Relaxed structures: C2/c CaAl4O7(11-1) on F-43m CdTe(110)

2 cells of CaAl4O7(11-1) on 4 of CdTe(110), with [112] along [1-1-2]; the film is strained by −1.8% and −4.7% in the plane and +2.8% along its normal. The learned potential PET-MAD placed the film on the substrate, for up to three pairs of terminations. DFT then relaxed up to 6 Å on each side of the interface, with the rest of the substrate held and the rest of the film rigid, and the same atoms of each slab alone.

The interface (64 Al, 16 Ca, 40 Cd, 112 O and 40 Te atoms), relaxed in r2SCAN+rVV10:
272
Lattice="4.6152 6.5269 0 -13.8457 6.5269 0 0 0 53.76" pbc="T T F"
Te -9.233 5.041 6.507
Te -4.618 5.041 6.507
Te -0.002 5.041 6.507
Te -9.233 11.568 6.507
Cd -6.927 3.733 7.313
Cd -2.311 3.733 7.313
Cd 2.304 3.733 7.313
Cd -6.927 10.26 7.313
Cd -9.232 6.459 8.927
Cd -4.616 6.459 8.927
Cd -0.001 6.459 8.927
Cd -9.232 12.986 8.927
Te -2.31 1.579 9.055
Te -11.541 8.105 9.055
Te -6.926 8.105 9.055
Te -2.31 8.105 9.055
Cd -6.923 3.263 11.317
Cd -2.308 3.264 11.317
Cd 2.308 3.264 11.317
Te -9.23 4.895 11.317
Te -4.615 4.895 11.317
Te 0 4.895 11.317
Cd -6.923 9.79 11.317
Te -9.23 11.422 11.317
Cd 0 0 13.625
Te -2.308 1.632 13.625
Cd -9.23 6.527 13.625
Cd -4.615 6.527 13.625
Cd 0 6.527 13.625
Te -11.538 8.159 13.625
Te -6.923 8.159 13.625
Te -2.308 8.159 13.625
Cd -6.923 3.264 15.932
Cd -2.308 3.264 15.932
Cd 2.308 3.264 15.932
Te -9.23 4.895 15.932
Te -4.615 4.895 15.932
Te 0 4.895 15.932
Cd -6.923 9.79 15.932
Te -9.23 11.422 15.932
Cd 0 0 18.24
Te -2.308 1.632 18.24
Cd -9.23 6.527 18.24
Cd -4.615 6.527 18.24
Cd 0 6.527 18.24
Te -11.538 8.159 18.24
Te -6.923 8.159 18.24
Te -2.308 8.159 18.24
Cd -6.923 3.263 20.548
Cd -2.308 3.264 20.548
Cd 2.308 3.263 20.548
Te -9.23 4.895 20.548
Te -4.615 4.895 20.548
Te 0 4.895 20.548
Cd -6.923 9.79 20.548
Te -9.23 11.422 20.548
Cd 0 0 22.855
Te -2.308 1.632 22.855
Cd -9.23 6.527 22.855
Cd -4.615 6.527 22.855
Cd 0 6.527 22.855
Te -11.538 8.159 22.855
Te -6.923 8.159 22.855
Te -2.308 8.159 22.855
Cd -2.346 3.598 24.875
Te -9.166 4.562 24.889
Cd 2.177 3.373 25.115
Cd -6.622 3.164 25.224
Cd -6.964 9.677 25.21
Te -9.235 11.333 25.166
Te -0.021 5.096 25.326
Te -4.61 5.171 25.338
Cd -9.103 6.684 26.541
Te -2.354 1.75 26.938
Te -11.512 7.933 27.229
Cd 4.397 6.535 27.338
Cd -0.12 6.951 27.641
Te -7.049 8.158 27.576
Cd -4.442 7.071 27.655
Te -2.262 8.699 27.785
Ca -0.792 2.822 29.37
O -0.612 0.416 29.538
O 0.652 6.152 29.547
O -5.295 4.493 29.566
Ca -7.217 5.677 29.632
Al -10.684 8.468 29.694
O -1.896 4.795 29.779
O -11.11 10.053 30.005
Al -3.632 5.085 30.083
O -4.046 6.772 30.055
Al 2.22 6.818 30.158
O -6.854 9.892 30.172
O -9.296 5.258 30.291
O -9.131 7.92 30.332
O -2.582 2.013 30.388
O -11.512 7.165 30.634
Al -0.486 5.412 30.713
Al -13.263 6.766 30.887
Al -7.662 8.647 31.014
Al -5.481 10.435 31.01
Al -5.658 3.828 31.184
O 0.394 3.92 31.32
Al -9.942 6.519 31.326
O -6.566 7.228 31.369
Al 2.22 4.189 31.503
Al -4.731 7.479 31.497
O -1.501 8.766 31.518
O -3.975 4.231 31.643
O 2.296 5.913 31.619
O -4.521 9.184 31.631
O -8.849 11.754 31.56
Al -3.008 2.787 31.85
O -6.89 4.743 32.019
O 0.056 1.349 32.121
O -1.023 6.086 32.186
O -7.839 9.254 32.614
O -6.131 11.524 32.57
Al -0.159 2.935 32.744
Al -0.833 7.705 32.666
Al -7.852 10.967 32.673
Al -7.266 6.255 32.793
O -8.958 6.754 32.769
O -1.806 3.403 32.894
O 0.818 8.203 32.955
O -4.208 6.849 33.059
O -11.146 10.049 33.07
Ca 3.61 6.234 33.429
Ca -3.213 9.475 33.403
Ca -2.462 5.406 33.858
Ca -9.416 8.714 34.038
O -1.726 7.911 34.156
O -8.611 11.324 34.199
Al -10.111 5.473 34.313
O 0.397 3.205 34.413
O -6.562 6.512 34.403
Al -3.154 2.183 34.517
O -8.514 4.822 34.605
Al 2.009 3.835 34.687
Al -4.904 7.098 34.67
O -1.608 1.47 34.76
O -3.615 3.774 34.917
O -10.538 7.037 34.917
O 2.146 5.505 34.987
O -4.777 8.769 34.987
Al -0.415 2.258 35.706
Al -7.338 5.521 35.706
O 0.587 7.754 35.742
O -6.336 11.018 35.742
Al -1.173 7.562 35.752
Al -8.096 10.826 35.752
O -1.406 5.85 36
O -4.212 6.188 36.007
O -8.329 9.113 36
O -11.134 9.451 36.007
O 0.719 1.02 36.264
O -6.204 4.283 36.264
Al -4.443 4.474 36.255
Al 1.724 6.518 36.298
Al -11.366 7.738 36.255
Al -5.199 9.782 36.298
O -0.838 3.266 37.021
O -7.761 6.53 37.021
O -1.999 8.263 37.091
O -8.922 11.526 37.091
Al -0.734 4.945 37.313
Al -7.657 8.209 37.313
O 2.91 7.216 37.357
O -4.013 10.479 37.357
Al -0.09 0.069 37.551
Al -7.013 3.333 37.551
O 0.918 5.515 37.557
O -6.005 8.778 37.557
O -3.958 4.041 37.88
O -10.881 7.304 37.88
Ca -3.237 6.654 38.089
Ca -10.16 9.917 38.089
Ca -2.279 2.594 38.65
Ca -9.202 5.858 38.65
O -1.558 5.206 38.856
O -8.481 8.469 38.856
O -6.436 3.734 39.177
Al 1.494 5.915 39.183
O -13.359 6.997 39.177
Al -5.429 9.179 39.183
Al -4.783 4.302 39.42
O 3.107 5.294 39.382
Al -11.705 7.565 39.42
O -3.815 8.557 39.382
O 1.098 7.512 39.646
O -5.825 10.775 39.646
O -4.679 5.98 39.716
O -11.602 9.243 39.716
Al -2.625 9.259 40.435
Al -9.548 12.522 40.435
Al -1.075 4.773 40.481
O 0.685 4.965 40.471
Al -7.998 8.037 40.481
O -6.238 8.229 40.471
O -1.309 3.06 40.729
O -4.114 3.398 40.736
O -8.232 6.324 40.729
O -11.037 6.662 40.736
Al 1.821 3.729 41.027
Al -5.101 6.993 41.027
O -1.491 8.021 40.993
Al 0.27 8.212 40.984
O -8.414 11.284 40.993
Al -6.652 11.475 40.984
O -0.74 0.477 41.75
O -7.663 3.74 41.75
O -1.901 5.474 41.82
O -8.824 8.737 41.82
Al -0.636 2.156 42.043
Al -7.559 5.42 42.043
O 3.008 4.426 42.086
O -3.915 7.69 42.086
O 0.994 2.776 42.318
O -5.929 6.039 42.318
Al -2.317 7.066 42.298
Al -9.24 10.329 42.298
O 0.798 7.775 42.568
O -6.125 11.038 42.568
Ca -3.034 3.82 42.827
Ca -9.957 7.083 42.827
Ca 2.398 6.279 43.381
Ca -4.525 9.542 43.381
O -1.321 2.385 43.651
O -8.244 5.649 43.651
O -3.662 5.761 43.939
O -1.735 7.562 43.934
O -10.585 9.025 43.939
O -8.657 10.825 43.934
Al 1.612 2.994 43.956
Al -5.311 6.257 43.956
Al -0.024 8.034 44.089
Al -6.947 11.297 44.089
O -4.451 3.162 44.448
O -11.374 6.426 44.448
O 1.451 4.523 44.747
O -5.472 7.786 44.747
Al -2.537 6.386 45.073
Al -9.46 9.649 45.073
O -1.353 5.129 45.207
O 3.611 6.629 45.232
O 0.762 7.062 45.24
O -8.276 8.393 45.207
O -3.312 9.893 45.232
O -6.161 10.325 45.24
Al -0.842 1.827 45.254
Al -7.764 5.091 45.254
O 1.008 2.013 45.369
O -5.915 5.276 45.369
Al 0.319 5.485 45.657
Al -6.604 8.748 45.657
Al -4.718 3.93 45.951
Al -11.641 7.194 45.951
Al -2.461 8.958 46.341
Al -9.384 12.222 46.341
O -3.02 7.356 46.469
O -9.943 10.62 46.469
O -1.535 2.55 46.628
O -8.458 5.814 46.628
Al -1.695 4.231 46.748
Al -8.618 7.494 46.748
O -3.421 4.772 46.802
O -10.344 8.036 46.802
O -5.715 3.075 47.07
Ca 1.818 3.355 47.102
O -12.637 6.338 47.07
Ca -5.105 6.618 47.102
O 0.017 4.759 47.257
O -6.906 8.023 47.257

The strained slab of C2/c CaAl4O7(11-1) alone (64 Al, 16 Ca and 112 O atoms), relaxed in r2SCAN+rVV10:
192
Lattice="4.6152 6.5269 0 -13.8457 6.5269 0 0 0 32" pbc="T T F"
Ca -0.566 2.792 7.11
Ca -7.488 6.055 7.108
O -0.388 0.569 7.211
O -7.311 3.833 7.21
O 0.958 6.05 7.2
O -5.966 9.316 7.203
O -1.636 4.797 7.389
O -8.559 8.058 7.391
O -4.053 6.641 7.736
O -10.974 9.905 7.737
Al -3.227 5.203 7.835
Al 2.472 6.756 7.758
Al -10.149 8.466 7.837
Al -4.451 10.02 7.759
O -2.456 1.96 7.888
O -9.378 5.223 7.889
Al -0.23 5.466 8.307
Al -7.154 8.729 8.309
Al -6.157 3.639 8.543
O -4.29 3.942 8.458
Al -13.079 6.904 8.544
O -11.213 7.205 8.46
O 0.479 3.916 9.002
O -6.444 7.179 9.004
O -1.631 8.585 9.107
O -8.557 11.852 9.112
Al -3.175 2.728 9.23
Al 2.279 4.158 9.168
Al -10.096 5.992 9.23
Al -4.644 7.421 9.168
O 2.53 5.871 9.272
O -4.391 9.133 9.271
O 0.142 1.399 9.826
O -6.782 4.661 9.825
O -0.953 6.021 9.793
O -7.879 9.286 9.793
O -1.973 3.475 10.262
O -8.897 6.738 10.264
Al -0.88 7.653 10.277
Al -7.803 10.917 10.278
Al -0.283 2.981 10.368
Al -7.207 6.244 10.368
O 0.746 8.256 10.505
O -6.176 11.518 10.504
O -4.161 6.736 10.726
O -11.084 10 10.726
Ca 3.712 6.243 11.086
Ca -3.211 9.506 11.087
Ca -2.386 5.394 11.56
Ca -9.31 8.658 11.56
O -1.726 7.874 11.787
O -8.649 11.137 11.788
O 0.335 3.291 12.03
O -6.587 6.554 12.03
Al -3.203 2.185 12.082
Al -10.126 5.449 12.082
O -1.608 1.555 12.303
Al 2.017 3.827 12.298
O -8.531 4.818 12.304
Al -4.906 7.09 12.298
O -3.614 3.778 12.548
O -10.537 7.041 12.548
O 2.147 5.509 12.617
O -4.776 8.773 12.617
Al -0.415 2.261 13.337
Al -7.338 5.525 13.337
Al -1.173 7.566 13.382
O 0.588 7.758 13.372
Al -8.096 10.83 13.382
O -6.335 11.022 13.372
O -1.406 5.854 13.63
O -4.211 6.191 13.638
O -8.329 9.117 13.63
O -11.134 9.455 13.638
O 0.72 1.024 13.894
O -6.203 4.287 13.894
Al -4.442 4.478 13.886
Al 1.724 6.522 13.928
Al -11.365 7.742 13.886
Al -5.199 9.786 13.928
O -0.838 3.27 14.651
O -7.76 6.534 14.651
O -1.999 8.267 14.722
O -8.922 11.53 14.722
Al -0.733 4.949 14.944
Al -7.656 8.213 14.944
O 2.911 7.22 14.988
O -4.012 10.483 14.988
Al -0.09 0.073 15.181
Al -7.012 3.337 15.181
O 0.918 5.519 15.188
O -6.004 8.782 15.188
O -3.958 4.045 15.51
O -10.88 7.308 15.51
Ca -3.236 6.658 15.719
Ca -10.159 9.921 15.719
Ca -2.278 2.598 16.281
Ca -9.201 5.862 16.281
O -1.557 5.21 16.486
O -8.48 8.473 16.486
O -6.435 3.738 16.807
Al 1.495 5.919 16.813
O -13.358 7.001 16.807
Al -5.428 9.183 16.813
O 3.108 5.298 17.012
O -3.815 8.561 17.012
Al -4.782 4.306 17.051
Al -11.705 7.569 17.051
O -4.678 5.984 17.346
O 1.099 7.516 17.277
O -11.601 9.247 17.346
O -5.824 10.779 17.277
Al -1.075 4.777 18.111
O 0.686 4.969 18.101
Al -7.998 8.041 18.111
O -6.237 8.233 18.101
Al -2.625 9.263 18.066
Al -9.547 12.526 18.066
O -1.308 3.064 18.36
O -4.113 3.402 18.367
O -8.231 6.328 18.36
O -11.036 6.666 18.367
O -1.49 8.025 18.623
Al 0.271 8.216 18.615
O -8.413 11.288 18.623
Al -6.652 11.479 18.615
Al 1.822 3.733 18.657
Al -5.101 6.997 18.657
O -0.74 0.481 19.38
O -7.663 3.744 19.38
O -1.901 5.478 19.451
O -8.824 8.741 19.451
Al -0.635 2.16 19.673
O 3.009 4.43 19.717
Al -7.558 5.424 19.673
O -3.914 7.694 19.717
O 0.995 2.779 19.949
O -5.928 6.043 19.949
Al -2.316 7.069 19.929
Al -9.239 10.333 19.929
O 0.798 7.779 20.198
O -6.124 11.042 20.198
Ca -3.034 3.824 20.457
Ca -9.956 7.087 20.457
Ca 2.398 6.283 21.011
Ca -4.524 9.546 21.011
O -1.32 2.389 21.281
O -8.243 5.653 21.281
Al 1.613 2.998 21.586
O -3.662 5.765 21.57
Al -5.31 6.261 21.586
O -1.734 7.566 21.564
O -10.585 9.029 21.57
O -8.657 10.829 21.564
Al -0.024 8.037 21.719
Al -6.946 11.301 21.719
O -4.451 3.166 22.079
O -11.374 6.429 22.079
O 1.451 4.527 22.377
O -5.472 7.79 22.377
Al -2.536 6.39 22.703
Al -9.459 9.653 22.703
O -1.353 5.133 22.838
O -8.275 8.397 22.838
Al -0.841 1.831 22.885
Al -7.764 5.095 22.885
O 3.611 6.633 22.863
O 0.763 7.066 22.87
O -3.311 9.897 22.863
O -6.16 10.329 22.87
O 1.008 2.017 23
O -5.915 5.28 23
Al 0.319 5.489 23.287
Al -6.603 8.752 23.287
Al -4.718 3.934 23.581
Al -11.641 7.197 23.581
Al -2.461 8.962 23.972
Al -9.383 12.225 23.972
O -3.019 7.36 24.099
O -9.942 10.623 24.099
O -1.534 2.554 24.258
O -8.457 5.817 24.258
Al -1.695 4.235 24.378
O -3.42 4.776 24.432
Al -8.618 7.498 24.378
O -10.343 8.039 24.432
O -5.714 3.079 24.701
Ca 1.819 3.359 24.733
O -12.637 6.342 24.701
Ca -5.104 6.622 24.733
O 0.017 4.763 24.887
O -6.905 8.027 24.887

The interface (64 Al, 16 Ca, 40 Cd, 112 O and 40 Te atoms), relaxed in r2SCAN+rVV10:
272
Lattice="4.6152 6.5269 0 -13.8457 6.5269 0 0 0 53.76" pbc="T T F"
Te -9.233 5.041 6.545
Te -4.618 5.041 6.545
Te -0.002 5.041 6.545
Te -9.233 11.568 6.545
Cd -6.927 3.733 7.351
Cd -2.311 3.733 7.351
Cd 2.304 3.733 7.351
Cd -6.927 10.26 7.351
Cd -9.232 6.459 8.965
Cd -4.616 6.459 8.965
Cd -0.001 6.459 8.965
Cd -9.232 12.986 8.965
Te -2.31 1.579 9.093
Te -11.541 8.105 9.093
Te -6.926 8.105 9.093
Te -2.31 8.105 9.093
Cd -6.923 3.263 11.355
Cd -2.308 3.264 11.355
Cd 2.308 3.264 11.355
Te -9.23 4.895 11.355
Te -4.615 4.895 11.355
Te 0 4.895 11.355
Cd -6.923 9.79 11.355
Te -9.23 11.422 11.355
Cd 0 0 13.663
Te -2.308 1.632 13.663
Cd -9.23 6.527 13.663
Cd -4.615 6.527 13.663
Cd 0 6.527 13.663
Te -11.538 8.159 13.663
Te -6.923 8.159 13.663
Te -2.308 8.159 13.663
Cd -6.923 3.264 15.97
Cd -2.308 3.264 15.97
Cd 2.308 3.264 15.97
Te -9.23 4.895 15.97
Te -4.615 4.895 15.97
Te 0 4.895 15.97
Cd -6.923 9.79 15.97
Te -9.23 11.422 15.97
Cd 0 0 18.278
Te -2.308 1.632 18.278
Cd -9.23 6.527 18.278
Cd -4.615 6.527 18.278
Cd 0 6.527 18.278
Te -11.538 8.159 18.278
Te -6.923 8.159 18.278
Te -2.308 8.159 18.278
Cd -6.923 3.263 20.586
Cd -2.308 3.264 20.586
Cd 2.308 3.263 20.586
Te -9.23 4.895 20.586
Te -4.615 4.895 20.586
Te 0 4.895 20.586
Cd -6.923 9.79 20.586
Te -9.23 11.422 20.586
Cd 0 0 22.893
Te -2.308 1.632 22.893
Cd -9.23 6.527 22.893
Cd -4.615 6.527 22.893
Cd 0 6.527 22.893
Te -11.538 8.159 22.893
Te -6.923 8.159 22.893
Te -2.308 8.159 22.893
Cd -6.98 10.172 24.797
Cd -6.58 3.405 25.02
Cd 2.338 3.465 25.025
Te -0.12 4.824 25.141
Cd -2.503 3.244 25.172
Te -9.157 4.901 25.202
Te -4.54 5.142 25.414
Te -9.204 11.688 25.38
Te -2.444 7.979 26.882
Cd -10.322 6.581 27.029
Cd -0.013 0.969 27.303
Te -2.627 1.636 27.44
Cd -0.191 6.431 27.48
Te -11.539 8.934 27.576
Te -5.789 7.91 28.098
Cd -4.853 5.301 28.606
O -9.168 6.413 28.878
Al -2.094 9.172 29.095
O -7.108 11.887 29.083
O -6.821 4.302 29.506
Al -7.931 7.47 29.5
O -3.083 4.188 29.581
O -8.476 9.069 29.646
O -0.055 0.871 29.69
O -0.837 5.967 29.672
O -0.532 8.622 29.728
Al -10.292 5.726 29.991
Al -12.815 6.173 30.131
O -2.876 8.088 30.323
Al -3.688 2.753 30.388
Al -1.642 4.667 30.45
Al -4.605 7.736 30.454
Al -1.301 7.297 30.704
O -9.384 11.473 30.786
Al 2.768 4.622 30.866
O -4.821 6.071 30.879
O -2.644 1.427 30.961
Al -0.883 1.66 30.983
O -9.377 4.585 30.961
Al -7.602 4.911 30.957
O -7.585 6.652 31.006
O -11.59 9.556 30.954
O -0.717 3.378 31.065
Al -8.445 9.947 31.06
O -11.311 6.758 31.204
O 1.68 5.449 31.825
O -5.274 8.557 31.795
O -4.061 3.449 31.944
Al -10.889 8.341 31.923
O -2.25 5.615 32.018
Al -3.989 5.154 32.07
O -7.244 10.682 32.084
O -0.486 7.425 32.246
Al -5.586 10.17 32.214
Al 1.22 7.033 32.291
O -9.258 8.92 32.3
O -0.301 0.998 32.53
O -7.155 4.308 32.557
Ca 0.624 3.651 32.863
Ca -6.39 6.941 32.888
Ca -12.418 6.096 33.393
Ca -5.559 2.863 33.451
O -11.671 8.47 33.504
O -4.735 5.525 33.6
Al -1.653 6.18 33.706
O 1.885 7.327 33.906
Al -8.616 9.413 33.876
O -5.023 10.53 33.859
Al -1.05 1.301 34.111
Al -7.98 4.554 34.103
O -0.067 5.536 34.075
O -7.021 8.804 34.128
O -2.197 7.715 34.291
O -9.069 11.018 34.297
O -0.85 2.961 34.437
O -7.897 6.224 34.413
Al 1.122 6.245 35.127
Al -5.801 9.508 35.127
Al -4.251 5.023 35.172
O -2.49 5.215 35.162
Al -11.174 8.286 35.172
O -9.413 8.479 35.162
O -0.366 0.385 35.428
O -4.484 3.31 35.421
O -7.289 3.648 35.428
O -11.407 6.574 35.421
Al -1.354 3.979 35.719
O 2.257 5.007 35.685
Al -8.277 7.242 35.719
O -4.666 8.271 35.685
Al -2.905 8.462 35.676
Al -9.828 11.725 35.676
O 0.699 7.254 36.441
O -6.223 10.517 36.441
O -5.077 5.723 36.512
O -12 8.987 36.512
Al -3.812 2.406 36.734
Al -10.734 5.67 36.734
O -0.167 4.676 36.778
O -7.09 7.94 36.778
O -2.16 2.975 36.978
Al 1.447 4.057 36.971
O -9.083 6.239 36.978
Al -5.476 7.32 36.971
O -2.421 8.028 37.3
O -9.344 11.292 37.3
Ca -6.315 4.114 37.51
Ca -13.237 7.378 37.51
Ca -0.741 6.582 38.071
Ca -7.664 9.845 38.071
O -4.636 2.666 38.276
O -11.559 5.93 38.276
Al -1.583 3.376 38.603
O 2.024 4.458 38.597
Al -8.506 6.639 38.603
O -4.898 7.721 38.597
O 0.03 2.755 38.803
O -6.893 6.018 38.803
Al -3.245 8.289 38.841
Al -10.168 11.553 38.841
O -1.979 4.972 39.067
O 3.782 6.704 39.136
O -8.902 8.236 39.067
O -3.141 9.967 39.136
Al -4.153 2.234 39.901
O -2.393 2.426 39.891
Al 1.22 3.456 39.856
Al -11.076 5.497 39.901
O -9.316 5.689 39.891
Al -5.703 6.719 39.856
O 0.229 7.048 40.15
O -6.694 10.311 40.15
O -2.576 7.386 40.157
O -9.499 10.649 40.157
Al -1.256 1.19 40.448
Al -8.179 4.453 40.448
O -4.568 5.481 40.414
Al -2.807 5.673 40.405
O -11.491 8.745 40.414
Al -9.73 8.936 40.405
O -4.979 2.934 41.241
O 0.797 4.465 41.171
O -11.902 6.198 41.241
O -6.126 7.728 41.171
O -0.069 1.887 41.507
O -6.992 5.151 41.507
Al 0.902 6.144 41.463
Al -6.021 9.407 41.463
Al -5.378 4.531 41.7
O 2.553 6.713 41.707
Al -12.3 7.795 41.7
O -4.369 9.976 41.707
O -2.28 5.294 42.046
O -9.203 8.558 42.046
Ca -1.508 7.841 42.325
Ca -8.43 11.104 42.325
Ca -0.616 3.737 42.812
Ca -7.539 7 42.812
O 0.249 6.373 43.091
O -6.673 9.637 43.091
O -6.797 3.268 43.348
O -4.792 5.036 43.279
O -13.719 6.532 43.348
O -11.715 8.299 43.279
Al 3.095 6.983 43.379
Al -3.828 10.247 43.379
Al -3.138 5.558 43.562
Al -10.061 8.822 43.562
O -1.772 2.057 43.971
O -8.695 5.32 43.971
O -2.887 7.177 44.038
O -9.81 10.44 44.038
Al -5.621 3.929 44.401
Al -12.544 7.193 44.401
O -4.629 2.483 44.533
O -11.552 5.747 44.533
Al 0.706 5.816 44.7
Al -6.217 9.08 44.7
O 0.495 4.111 44.753
O -2.559 4.488 44.81
O -6.427 7.375 44.753
O -9.482 7.751 44.81
Al -2.953 2.811 44.949
Al -9.875 6.075 44.949
O 2.493 6.095 44.879
O -4.43 9.359 44.879
Al -3.381 7.957 45.513
Al -10.304 11.22 45.513
O 0.918 1.481 45.838
O -6.004 4.744 45.838
O -0.219 6.5 46.028
O -7.141 9.764 46.028
Al -0.35 8.231 46.147
Al -7.273 11.495 46.147
Al 0.979 3.202 46.198
Al -5.943 6.466 46.198
O -2.034 8.66 46.442
O -8.957 11.923 46.442
O -3.26 2.22 46.6
O -10.183 5.484 46.6
O -4.304 6.944 46.568
O -11.226 10.208 46.568
Ca -1.089 1.149 46.788
Ca -8.012 4.413 46.788
Ca -1.708 4.99 46.803
Ca -8.631 8.253 46.803
O -0.443 3.273 47.246
O -7.366 6.537 47.246

The strained slab of C2/c CaAl4O7(11-1) alone (64 Al, 16 Ca and 112 O atoms), relaxed in r2SCAN+rVV10:
192
Lattice="4.6152 6.5269 0 -13.8457 6.5269 0 0 0 32" pbc="T T F"
O -0.264 8.691 7.04
O -7.186 11.953 7.041
O -0.282 1.205 7.393
O -7.209 4.467 7.393
O -2.713 4.224 7.477
O -9.622 7.476 7.46
O -0.433 5.873 7.571
O -7.352 9.137 7.575
Al -6.098 3.285 7.736
Al -13.018 6.549 7.736
Al -3.54 2.85 7.927
Al -10.459 6.112 7.922
Al -0.906 7.374 8.104
Al -7.828 10.637 8.106
O -2.45 8.315 8.152
O -9.371 11.58 8.154
Al -1.363 4.721 8.392
Al -8.285 7.981 8.388
Al 2.858 4.722 8.603
O -4.634 6.425 8.639
Al -4.066 7.985 8.603
O -11.555 9.688 8.638
O -2.654 1.692 8.884
Al -0.873 1.821 8.875
O -9.579 4.954 8.885
Al -7.798 5.084 8.876
O -4.8 3.664 9.008
O -11.716 6.928 9.006
O -0.515 3.461 9.146
O -7.439 6.723 9.148
Al -4.004 5.157 9.57
Al -10.929 8.423 9.575
O 1.923 5.579 9.689
O -4.999 8.842 9.692
O -0.432 7.537 9.813
O -7.357 10.799 9.817
O -2.276 5.438 9.888
O -9.2 8.698 9.885
Al 1.232 7.094 10.071
Al -5.691 10.356 10.072
O -0.366 0.936 10.311
O -7.291 4.199 10.312
Ca 0.846 3.795 10.768
Ca -6.075 7.055 10.768
Ca -5.582 2.89 11.124
Ca -12.504 6.152 11.124
O -4.686 5.293 11.218
O -11.612 8.558 11.22
Al -1.714 6.154 11.442
Al -8.635 9.417 11.44
O 1.847 7.462 11.697
O -5.077 10.727 11.698
O -0.062 5.657 11.751
O -6.985 8.92 11.751
Al -1.06 1.356 11.863
Al -7.984 4.619 11.864
O -2.232 7.731 11.972
O -9.156 10.993 11.971
O -0.766 3.005 12.184
O -7.688 6.269 12.185
Al 1.13 6.268 12.841
Al -5.793 9.531 12.841
Al -4.243 5.046 12.887
O -2.483 5.238 12.876
Al -11.166 8.309 12.887
O -9.406 8.501 12.876
O -0.359 0.408 13.142
O -4.476 3.333 13.135
O -7.282 3.671 13.142
O -11.399 6.596 13.135
Al -1.347 4.002 13.433
O 2.264 5.03 13.399
Al -8.269 7.265 13.433
O -4.659 8.293 13.399
Al -2.897 8.485 13.39
Al -9.82 11.748 13.39
O -5.069 5.746 14.226
O 0.707 7.277 14.156
O -11.992 9.01 14.226
O -6.216 10.54 14.156
Al -3.804 2.429 14.448
Al -10.727 5.692 14.448
O -0.16 4.699 14.492
O -7.083 7.962 14.492
O -2.152 2.998 14.692
Al 1.455 4.08 14.686
O -9.075 6.262 14.692
Al -5.468 7.343 14.686
O -2.413 8.051 15.015
O -9.336 11.315 15.015
Ca 0.616 0.874 15.224
Ca -6.307 4.137 15.224
Ca -0.734 6.605 15.785
Ca -7.657 9.868 15.785
O -4.628 2.689 15.991
O -11.551 5.952 15.991
Al -1.576 3.399 16.317
O 2.032 4.481 16.311
Al -8.499 6.662 16.317
O -4.891 7.744 16.311
O 0.037 2.777 16.517
O -6.885 6.041 16.517
Al -3.237 8.312 16.555
Al -10.16 11.576 16.555
O -1.972 4.995 16.781
O -8.895 8.259 16.781
O 3.789 6.727 16.851
O -3.134 9.99 16.851
Al -4.145 2.257 17.616
O -2.385 2.449 17.605
Al 1.228 3.479 17.57
Al -11.068 5.52 17.616
O -9.308 5.712 17.605
Al -5.695 6.742 17.57
O 0.237 7.071 17.864
O -2.568 7.409 17.871
O -6.686 10.334 17.864
O -9.491 10.672 17.871
O -4.561 5.504 18.128
Al -2.8 5.695 18.119
O -11.484 8.768 18.128
Al -9.723 8.959 18.119
Al -1.249 1.213 18.162
Al -8.171 4.476 18.162
O 0.805 4.487 18.885
O -6.118 7.751 18.885
O -4.972 2.957 18.955
O -11.894 6.221 18.955
O -0.062 1.91 19.221
O -6.985 5.173 19.221
Al 0.909 6.167 19.177
Al -6.014 9.43 19.177
Al -5.37 4.554 19.415
O 2.561 6.736 19.421
Al -12.293 7.817 19.415
O -4.362 9.999 19.421
O -2.273 5.317 19.76
O -9.196 8.581 19.76
Ca -1.5 7.864 20.04
Ca -8.423 11.127 20.04
Ca -0.609 3.76 20.527
Ca -7.532 7.023 20.527
O 0.257 6.396 20.805
O -6.666 9.659 20.805
O -4.784 5.059 20.993
O -11.707 8.322 20.993
O -6.789 3.291 21.062
O -13.712 6.555 21.062
Al 3.102 7.006 21.093
Al -3.821 10.27 21.093
Al -3.131 5.581 21.276
Al -10.054 8.844 21.276
O -1.764 2.079 21.685
O -8.687 5.343 21.685
O -2.879 7.2 21.752
O -9.802 10.463 21.752
Al -5.613 3.952 22.115
Al -12.536 7.216 22.115
O -4.622 2.506 22.247
O -11.544 5.77 22.247
Al 0.714 5.839 22.414
Al -6.209 9.103 22.414
O 0.503 4.134 22.467
O -2.551 4.511 22.524
O -6.42 7.397 22.467
O -9.474 7.774 22.524
O 2.501 6.118 22.593
O -4.422 9.382 22.593
Al -2.945 2.834 22.664
Al -9.868 6.098 22.664
Al -3.374 7.979 23.227
Al -10.296 11.243 23.227
O 0.926 1.504 23.552
O -5.997 4.767 23.552
O -0.211 6.523 23.742
O -7.134 9.787 23.742
Al 0.987 3.225 23.913
Al -5.936 6.489 23.913
Al -0.342 8.254 23.861
Al -7.265 11.518 23.861
O -2.027 8.682 24.156
O -8.949 11.946 24.156
O -3.252 2.243 24.314
O -10.175 5.506 24.314
O -4.296 6.967 24.283
O -11.219 10.23 24.283
Ca -1.082 1.172 24.502
Ca -8.004 4.436 24.502
Ca -1.7 5.013 24.517
Ca -8.623 8.276 24.517
O -0.436 3.296 24.96
O -7.359 6.56 24.96
